Relaxed structures from a DFT study of CaF2 (Fm-3m); fluorite-type structure, in shear on (111) along [11-2]

They can include metastable forms, forms that only their symmetry keeps from distorting, and reference structures, such as a clean host or a free molecule. Many lattices were held, and may come from another functional.

The crystal (CaF2), relaxed in r2SCAN with its shear strain held at 1.4% and its other strains free:
{"group": "C2/m", "cell": {"a": 6.63, "b": 3.835, "c": 3.872, "beta": 125.36}, "sites": [["Ca", "2a", 0, 0, 0], ["F", "4i", 0.2493, 0, 0.7487]]}

The crystal (CaF2), relaxed in r2SCAN with its shear strain held at 3.5% and its other strains free:
{"group": "C2/m", "cell": {"a": 6.592, "b": 3.824, "c": 3.915, "beta": 125.55}, "sites": [["Ca", "2a", 0, 0, 0], ["F", "4i", 0.2485, 0, 0.7472]]}

The crystal (CaF2), relaxed in r2SCAN with its shear strain held at 7% and its other strains free:
{"group": "C2/m", "cell": {"a": 6.537, "b": 3.807, "c": 3.991, "beta": 125.94}, "sites": [["Ca", "2a", 0, 0, 0], ["F", "4i", 0.2472, 0, 0.7453]]}

The crystal (CaF2), relaxed in r2SCAN with its shear strain held at 10.5% and its other strains free:
{"group": "C2/m", "cell": {"a": 6.492, "b": 3.791, "c": 4.07, "beta": 126.43}, "sites": [["Ca", "2a", 0, 0, 0], ["F", "4i", 0.2462, 0, 0.7442]]}

The crystal (CaF2), relaxed in r2SCAN with its shear strain held at 14% and its other strains free:
{"group": "C2/m", "cell": {"a": 6.458, "b": 3.775, "c": 4.155, "beta": 126.96}, "sites": [["Ca", "2a", 0, 0, 0], ["F", "4i", 0.2452, 0, 0.7437]]}

The crystal (CaF2), relaxed in r2SCAN with its shear strain held at 17.5% and its other strains free:
{"group": "C2/m", "cell": {"a": 6.432, "b": 3.759, "c": 4.245, "beta": 127.51}, "sites": [["Ca", "2a", 0, 0, 0], ["F", "4i", 0.2445, 0, 0.7442]]}

The crystal (CaF2), relaxed in r2SCAN with its shear strain held at 21% and its other strains free:
{"group": "C2/m", "cell": {"a": 6.414, "b": 3.742, "c": 4.341, "beta": 127.99}, "sites": [["Ca", "2a", 0, 0, 0], ["F", "4i", 0.2437, 0, 0.7457]]}

The crystal (CaF2), relaxed in r2SCAN with its shear strain held at 28% and its other strains free:
{"group": "C2/m", "cell": {"a": 6.34, "b": 3.7, "c": 4.565, "beta": 127.65}, "sites": [["Ca", "2a", 0, 0, 0], ["F", "4i", 0.2421, 0, 0.7557]]}

The crystal (CaF2), relaxed in r2SCAN with its shear strain held at 24.5% and its other strains free:
{"group": "C2/m", "cell": {"a": 6.384, "b": 3.723, "c": 4.446, "beta": 128.06}, "sites": [["Ca", "2a", 0, 0, 0], ["F", "4i", 0.243, 0, 0.7495]]}

The crystal (CaF2), relaxed in r2SCAN with its shear strain held at 27.12% and its other strains free:
{"group": "C2/m", "cell": {"a": 6.353, "b": 3.706, "c": 4.533, "beta": 127.81}, "sites": [["Ca", "2a", 0, 0, 0], ["F", "4i", 0.2424, 0, 0.7539]]}

The crystal (CaF2), relaxed in r2SCAN with its shear strain held at 26.25% and its other strains free:
{"group": "C2/m", "cell": {"a": 6.361, "b": 3.711, "c": 4.504, "beta": 127.85}, "sites": [["Ca", "2a", 0, 0, 0], ["F", "4i", 0.2426, 0, 0.7525]]}

The crystal (CaF2), relaxed in r2SCAN with its shear strain held at 25.44% and its other strains free:
{"group": "C2/m", "cell": {"a": 6.37, "b": 3.717, "c": 4.477, "beta": 127.93}, "sites": [["Ca", "2a", 0, 0, 0], ["F", "4i", 0.2428, 0, 0.7511]]}

The crystal (CaF2), relaxed in PBEsol with its shear strain held at 1.4% and its other strains free:
{"group": "C2/m", "cell": {"a": 6.609, "b": 3.822, "c": 3.86, "beta": 125.35}, "sites": [["Ca", "2a", 0, 0, 0], ["F", "4i", 0.2494, 0, 0.7488]]}

The crystal (CaF2), relaxed in PBEsol with its shear strain held at 3.5% and its other strains free:
{"group": "C2/m", "cell": {"a": 6.572, "b": 3.811, "c": 3.903, "beta": 125.53}, "sites": [["Ca", "2a", 0, 0, 0], ["F", "4i", 0.2485, 0, 0.7473]]}

The crystal (CaF2), relaxed in PBEsol with its shear strain held at 7% and its other strains free:
{"group": "C2/m", "cell": {"a": 6.518, "b": 3.792, "c": 3.98, "beta": 125.9}, "sites": [["Ca", "2a", 0, 0, 0], ["F", "4i", 0.2473, 0, 0.7454]]}

The crystal (CaF2), relaxed in PBEsol with its shear strain held at 10.5% and its other strains free:
{"group": "C2/m", "cell": {"a": 6.474, "b": 3.774, "c": 4.06, "beta": 126.37}, "sites": [["Ca", "2a", 0, 0, 0], ["F", "4i", 0.2463, 0, 0.7445]]}

The crystal (CaF2), relaxed in PBEsol with its shear strain held at 14% and its other strains free:
{"group": "C2/m", "cell": {"a": 6.438, "b": 3.756, "c": 4.146, "beta": 126.84}, "sites": [["Ca", "2a", 0, 0, 0], ["F", "4i", 0.2453, 0, 0.7441]]}

The crystal (CaF2), relaxed in PBEsol with its shear strain held at 17.5% and its other strains free:
{"group": "C2/m", "cell": {"a": 6.412, "b": 3.738, "c": 4.237, "beta": 127.3}, "sites": [["Ca", "2a", 0, 0, 0], ["F", "4i", 0.2445, 0, 0.7449]]}

The crystal (CaF2), relaxed in PBEsol with its shear strain held at 21% and its other strains free:
{"group": "C2/m", "cell": {"a": 6.383, "b": 3.717, "c": 4.337, "beta": 127.5}, "sites": [["Ca", "2a", 0, 0, 0], ["F", "4i", 0.2438, 0, 0.7474]]}

The crystal (CaF2), relaxed in PBEsol with its shear strain held at 24.5% and its other strains free:
{"group": "C2/m", "cell": {"a": 6.343, "b": 3.695, "c": 4.446, "beta": 127.33}, "sites": [["Ca", "2a", 0, 0, 0], ["F", "4i", 0.243, 0, 0.7518]]}

The crystal (CaF2), relaxed in PBEsol with its shear strain held at 28% and its other strains free:
{"group": "C2/m", "cell": {"a": 6.286, "b": 3.665, "c": 4.583, "beta": 126.3}, "sites": [["Ca", "2a", 0, 0, 0], ["F", "4i", 0.2422, 0, 0.7595]]}

The crystal (CaF2), relaxed in PBEsol with its shear strain held at 26.25% and its other strains free:
{"group": "C2/m", "cell": {"a": 6.315, "b": 3.681, "c": 4.51, "beta": 126.89}, "sites": [["Ca", "2a", 0, 0, 0], ["F", "4i", 0.2426, 0, 0.7554]]}

The crystal (CaF2), relaxed in PBEsol with its shear strain held at 25.38% and its other strains free:
{"group": "C2/m", "cell": {"a": 6.328, "b": 3.688, "c": 4.477, "beta": 127.12}, "sites": [["Ca", "2a", 0, 0, 0], ["F", "4i", 0.2429, 0, 0.7536]]}

The crystal (CaF2), relaxed in PBEsol with its shear strain held at 23.19% and its other strains free:
{"group": "C2/m", "cell": {"a": 6.358, "b": 3.703, "c": 4.404, "beta": 127.43}, "sites": [["Ca", "2a", 0, 0, 0], ["F", "4i", 0.2433, 0, 0.7499]]}

The crystal (CaF2), relaxed in RPBE with its shear strain held at 1.4% and its other strains free:
{"group": "C2/m", "cell": {"a": 6.841, "b": 3.953, "c": 3.996, "beta": 125.32}, "sites": [["Ca", "2a", 0, 0, 0], ["F", "4i", 0.2496, 0, 0.7492]]}

The crystal (CaF2), relaxed in RPBE with its shear strain held at 3.5% and its other strains free:
{"group": "C2/m", "cell": {"a": 6.805, "b": 3.934, "c": 4.044, "beta": 125.41}, "sites": [["Ca", "2a", 0, 0, 0], ["F", "4i", 0.2491, 0, 0.7485]]}

The crystal (CaF2), relaxed in RPBE with its shear strain held at 7% and its other strains free:
{"group": "C2/m", "cell": {"a": 6.752, "b": 3.903, "c": 4.13, "beta": 125.62}, "sites": [["Ca", "2a", 0, 0, 0], ["F", "4i", 0.2483, 0, 0.7478]]}

The crystal (CaF2), relaxed in RPBE with its shear strain held at 10.5% and its other strains free:
{"group": "C2/m", "cell": {"a": 6.704, "b": 3.872, "c": 4.22, "beta": 125.75}, "sites": [["Ca", "2a", 0, 0, 0], ["F", "4i", 0.2477, 0, 0.7482]]}

The crystal (CaF2), relaxed in RPBE with its shear strain held at 14% and its other strains free:
{"group": "C2/m", "cell": {"a": 6.657, "b": 3.843, "c": 4.318, "beta": 125.78}, "sites": [["Ca", "2a", 0, 0, 0], ["F", "4i", 0.2472, 0, 0.7498]]}

The crystal (CaF2), relaxed in RPBE with its shear strain held at 15.75% and its other strains free:
{"group": "C2/m", "cell": {"a": 6.631, "b": 3.827, "c": 4.371, "beta": 125.62}, "sites": [["Ca", "2a", 0, 0, 0], ["F", "4i", 0.2471, 0, 0.7514]]}

The crystal (CaF2), relaxed in RPBE with its shear strain held at 21% and its other strains free:
{"group": "C2/m", "cell": {"a": 6.54, "b": 3.778, "c": 4.559, "beta": 124.35}, "sites": [["Ca", "2a", 0, 0, 0], ["F", "4i", 0.2472, 0, 0.7596]]}

The crystal (CaF2), relaxed in RPBE with its shear strain held at 19.25% and its other strains free:
{"group": "C2/m", "cell": {"a": 6.573, "b": 3.795, "c": 4.489, "beta": 124.98}, "sites": [["Ca", "2a", 0, 0, 0], ["F", "4i", 0.247, 0, 0.756]]}

The crystal (CaF2), relaxed in RPBE with its shear strain held at 17.5% and its other strains free:
{"group": "C2/m", "cell": {"a": 6.605, "b": 3.811, "c": 4.428, "beta": 125.41}, "sites": [["Ca", "2a", 0, 0, 0], ["F", "4i", 0.247, 0, 0.7533]]}
